Relaxed surfaces of Y3IrO (Cmcm)

Miller indices refer to the conventional cell with roughly a = 3.7 Å, b = 12.2 Å, c = 9.1 Å. A slab's termination, or an adsorbate's site, needn't be the most stable one. Unless it was free, the lattice is the bulk crystal's, which may come from another functional.

A (011) slab (6 Ir, 6 O and 18 Y atoms), relaxed in r2SCAN:
30
Lattice="3.721 0 0 0 15.1114 0 0 0 25.4385" pbc="T T F"
Y 1.861 4.459 7.713
Y 0 1.159 7.857
Y 1.861 8.121 8.555
O 1.861 2.016 8.675
O 0 9.692 9
Ir 0 5.83 9.177
Y 1.861 11.625 9.29
Ir 0 13.724 9.414
Y 1.861 0.233 10.557
Y 0 3.286 10.595
Y 1.861 6.128 11.305
Y 0 9.119 11.288
Y 0 12.859 12.118
O 0 7.075 12.719
Ir 1.861 10.737 12.682
O 1.861 14.631 12.719
Ir 1.861 3.413 12.757
Y 0 1.292 13.32
Y 1.861 8.023 14.134
Y 0 5.032 14.151
Y 0 10.864 14.844
Y 1.861 13.917 14.882
Ir 0 0.427 16.025
Y 1.861 2.526 16.149
Ir 0 8.321 16.261
O 0 4.459 16.438
O 1.861 12.135 16.763
Y 1.861 6.03 16.884
Y 0 12.992 17.582
Y 1.861 9.691 17.726

A (150) slab (12 Ir, 12 O and 36 Y atoms), relaxed in r2SCAN:
60
Lattice="8.9976 0 0 0 11.1079 0 0 0 27.5009" pbc="T T F"
Y 8.516 8.334 7.998
Y 5.159 8.652 8.021
O 4.333 10.634 8.042
Y 2.282 10.411 8.424
Ir 6.778 6.219 8.557
Y 6.708 3.528 9.09
Ir 2.149 7.753 9.124
Y 0.443 5.515 9.448
Y 4.038 5.655 9.392
Y 5.157 0.502 9.831
O 8.959 3.244 9.841
O 4.492 3.418 9.788
Y 8.446 0.751 10.108
Ir 6.904 9.314 10.201
Y 2.29 2.718 10.274
Ir 2.182 0.018 11.072
Y 6.769 6.62 11.2
Y 0.57 8.698 11.284
Y 3.871 8.686 11.299
O 0.022 6.087 11.683
O 4.463 6.234 11.679
Y 5.078 3.742 12.086
Y 8.399 3.744 12.143
Ir 6.742 1.368 12.286
Y 2.225 5.791 12.389
Ir 2.249 3.025 13.095
Y 6.747 9.761 13.079
Y 3.928 0.661 13.248
Y 0.559 0.662 13.378
O 4.495 9.307 13.646
O 8.994 9.391 13.855
Y 5.058 6.928 14.123
Y 8.427 6.929 14.252
Ir 6.748 4.565 14.405
Y 2.248 8.937 14.422
Y 6.724 1.799 15.111
Ir 2.243 6.222 15.214
Y 0.579 3.847 15.415
Y 3.9 3.846 15.358
O 8.962 1.355 15.822
O 4.521 1.503 15.818
Y 5.068 9.999 16.217
Y 8.369 10.012 16.202
Y 2.27 0.969 16.3
Ir 6.681 7.571 16.428
Y 6.789 4.871 17.226
Ir 2.405 9.383 17.299
Y 3.947 6.838 17.393
O 8.991 4.171 17.713
O 4.46 4.346 17.66
Y 0.658 7.088 17.67
Y 8.537 1.934 18.109
Y 4.942 2.074 18.053
Y 2.209 4.061 18.41
Ir 6.648 10.944 18.377
Ir 2.279 1.371 18.944
Y 6.781 8.286 19.077
O 8.832 8.063 19.459
Y 0.66 10.046 19.48
Y 4.017 10.364 19.503

A (101) slab (14 Ir, 14 O and 42 Y atoms), relaxed in r2SCAN:
70
Lattice="9.7367 0 0 0 12.1407 0 0 0 27.335" pbc="T T F"
Ir 2.338 2.405 7.704
Y 2.648 11.689 7.661
Y 8.532 10.483 7.939
O 7.992 0.363 7.974
O 3.243 5.795 8.055
Y 3.656 7.863 8.105
Y 4.509 4.095 8.304
Y 9.613 1.697 8.632
Y 1.343 5.056 9.036
Y 6.176 0.708 9.153
O 9.124 5.939 9.206
Ir 1.644 9.457 9.165
O 4.116 12.107 9.17
Ir 6.487 9.161 9.365
Y 7.766 4.518 10.07
Y 9.007 7.908 10.057
Y 2.937 1.688 10.174
Y 4.118 10.314 10.46
Ir 5.475 2.949 10.901
Y 0.767 11.211 11.037
Ir 0.559 3.14 11.103
Y 5.692 7.094 11.068
Y 2.213 7.835 11.769
Y 7.123 10.371 11.812
O 7.506 5.912 11.968
O 2.711 0.025 12.113
Y 8.064 1.663 12.144
Y 3.169 4.412 12.205
Y 9.666 5.393 12.73
Y 4.84 0.775 12.793
Ir 9.725 9.203 12.836
Ir 4.857 8.918 12.943
Y 6.316 4.409 13.307
Y 1.45 1.615 13.419
O 6.893 0 13.667
O 2.024 6.07 13.667
Y 2.598 10.526 13.916
Y 7.47 7.732 14.028
Ir 8.929 3.223 14.392
Ir 4.06 2.938 14.499
Y 8.946 11.366 14.542
Y 4.119 6.747 14.605
Y 0.879 7.728 15.13
Y 5.721 10.478 15.191
O 1.337 12.115 15.222
O 6.279 6.229 15.367
Y 6.662 1.77 15.523
Y 1.836 4.306 15.566
Ir 3.49 9 16.232
Y 3.281 0.93 16.298
Y 8.094 5.047 16.267
Ir 8.311 9.192 16.434
Y 9.668 1.827 16.875
Y 1.111 10.452 17.161
Y 4.778 4.232 17.278
Y 6.02 7.622 17.265
Ir 7.299 2.98 17.97
O 4.662 6.202 18.129
O 9.669 0.034 18.165
Ir 2.405 2.684 18.17
Y 7.609 11.432 18.182
Y 2.706 7.085 18.299
Y 4.172 10.443 18.703
Y 9.277 8.046 19.031
Y 0.392 4.278 19.229
O 0.806 6.345 19.28
Y 5.254 1.658 19.396
O 5.794 11.778 19.361
Ir 1.711 9.736 19.631
Y 1.4 0.452 19.674

A (113) slab (20 Ir, 20 O and 60 Y atoms), relaxed in r2SCAN:
100
Lattice="12.6981 0 0 -3.0779 13.9596 0 0 0 26.7654" pbc="T T F"
Y 1.18 9.981 8.14
Y 7.47 9.947 8.16
O 9.413 13.544 8.282
Y 2.954 6.627 8.506
Y 9.297 6.6 8.513
Y -2.288 11.666 8.65
Y 7.306 13.659 8.639
Y 4.091 11.607 8.727
Y 0.945 13.574 8.848
Ir 3.479 2.323 8.986
Ir 9.789 2.411 8.994
Ir -1.187 9.155 9.014
Ir 5.112 9.174 9.043
O 1.08 5.503 9.108
O 7.429 5.512 9.14
Y -0.807 4.211 9.263
Y 5.539 4.197 9.27
Y 0.79 1.148 9.417
Y 7.279 1.269 9.508
O 2.139 11.019 9.958
O 8.492 10.962 9.952
Y 0.288 7.233 10.354
Y 6.625 7.232 10.373
Y 2.204 4.147 10.657
Y 8.56 4.212 10.729
Y 9.508 9.036 10.929
O 6.436 2.93 11.011
O 0.063 2.959 10.988
Ir 4.116 6.226 10.976
Ir 10.485 6.259 11.007
Y 3.134 9.025 10.964
Ir 5.473 13.359 10.996
Ir -0.854 13.379 11.053
Y -0.036 10.633 11.184
Y 6.321 10.631 11.217
Y 4.241 1.544 11.501
Y 10.567 1.527 11.494
Y 9.2 12.496 11.749
Y 2.854 12.51 11.767
O 1.092 8.481 12.25
O 7.418 8.507 12.25
Y -0.711 4.516 12.681
Y 5.639 4.538 12.692
Y 1.051 1.494 12.972
Y 7.405 1.525 13.011
Y 2.144 6.359 13.228
Y 8.485 6.398 13.261
Ir -1.985 10.695 13.304
Ir 4.369 10.706 13.342
O 5.259 0.18 13.383
O 11.608 0.18 13.383
Ir 3.07 3.613 13.423
Ir 9.425 3.624 13.462
Y -1.046 7.921 13.504
Y 5.296 7.96 13.537
Y 0.035 12.794 13.754
Y 6.388 12.825 13.793
Y 1.8 9.781 14.073
Y 8.15 9.803 14.084
O 0.022 5.812 14.515
O 6.348 5.838 14.516
Y 4.585 1.809 14.998
Y 10.937 1.823 15.016
Y 3.198 12.775 15.265
Y 9.571 12.792 15.272
Y 1.118 3.688 15.549
Y 7.476 3.686 15.582
Ir 8.294 0.94 15.713
Ir 1.966 0.959 15.769
Y 4.306 5.294 15.801
Y 10.63 5.283 15.836
Ir 3.324 8.093 15.789
Ir 9.653 8.059 15.758
O 1.004 11.389 15.754
O 7.377 11.36 15.777
Y -1.121 10.107 16.037
Y 5.235 10.171 16.108
Y 0.815 7.087 16.392
Y 7.152 7.086 16.412
O 5.301 3.3 16.807
O 11.646 3.356 16.814
Y 0.161 13.049 17.257
Y 6.649 13.171 17.348
Y 1.9 10.122 17.495
Y 8.246 10.108 17.503
O 0.01 8.807 17.626
Ir 2.327 5.145 17.723
O 6.359 8.816 17.657
Ir 8.627 5.164 17.752
Ir -2.349 11.908 17.771
Ir 3.961 11.996 17.779
Y 6.494 0.745 17.917
Y 3.349 2.712 18.038
Y 0.133 0.66 18.126
Y 9.728 2.653 18.116
Y 4.486 7.692 18.26
Y 10.84 7.719 18.252
O 10.725 0.775 18.483
Y 6.26 4.338 18.626
Y -0.03 4.372 18.606
